Crystal record: SiGeBi2Te6 (P31m)

This crystal was derived from SiBiTe3 (P-31m; itself a constructed crystal) by replacing 50% of the Si by Ge in an ordered pattern.

How was it computed?
We optimised the atoms and lattice with plane-wave r2SCAN+D3(BJ) in VASP, keeping the symmetry. For comparison we relaxed it with the hybrid HSE06+D3(BJ) (VASP) and rev-vdW-DF2 (Quantum ESPRESSO).

Computing times, on virtual CPUs of a shared Intel Xeon server
Method | k-points | One run
r2SCAN+D3(BJ) (VASP) | 4×4×4 | not given
r2SCAN+D3(BJ) (GPAW) | 4×4×4 | 3.5 min on 8 CPUs
rev-vdW-DF2 (Quantum ESPRESSO) | 4×4×4 | not given
r2SCAN (GPAW) | 4×4×4 | 5.1 min on 4 CPUs
B1WC (VASP) | 2×2×2 | not given
HSE06+D3(BJ) (VASP) | 2×2×2 | not given
One run is the wall time to compute the 10-atom cell from scratch, at fixed geometry with those k-points, plus any analysis of its bands, orbitals and charges, which differs between methods. Semilocal runs correct the energies, forces and stresses of HSE06+D3(BJ) (VASP) for a coarse k-mesh, and a single run's time leaves them out.

Spin-orbit coupling is left out of the properties listed below, though the crystal holds Bi and Te. HSE06+D3(BJ) (VASP): In tests on layered crystals, this functional made a layer's own lattice about 1% too small, and put the layers about 3% too close. The HSE06+D3(BJ) k-mesh is coarse, which can put its gap about 0.05 eV off.

Where are the atoms?
data_SiGeBi2Te6
_symmetry_space_group_name_H-M 'P31m'
_symmetry_Int_Tables_number 157
_cell_length_a 7.323
_cell_length_b 7.323
_cell_length_c 7.294
_cell_angle_alpha 90
_cell_angle_beta 90
_cell_angle_gamma 120
loop_
_atom_site_label
_atom_site_fract_x
_atom_site_fract_y
_atom_site_fract_z
Ge1 0 0 0.1555
Si1 0 0 0.832
Te1 0 0.3342 0.2754
Te2 0 0.6733 0.7269
Bi1 0.3333 0.6667 0.0028

What does the calculation predict?
Property | r2SCAN+D3(BJ) | HSE06+D3(BJ) | rev-vdW-DF2
Band gap (eV) | 0.79 | 0.65 | 0.44
Formation energy (eV/atom) | −0.202 | −0.183 | −0.163
Volume per atom (Å³) | 33.87 | 31.12 | 33.83
Bulk modulus (GPa) | 23 | n/a | 22
Harmonic-mean electron mass (m_e) | 0.214 | 0.163 | n/a
Harmonic-mean hole mass (m_e) | 0.60 | 0.25 | n/a

In r2SCAN+D3(BJ) the gap is indirect; the valence edge is mainly Te p. The hybrid B1WC in the program VASP disagrees on the band gap, giving 1.20 eV. Local-orbital PBEsol+D3 in the program SIESTA disagrees on the band gap, giving 0.04 eV.

What is known of its stability?
At 0 K, rev-vdW-DF2 finds no imaginary vibration at the zone centre.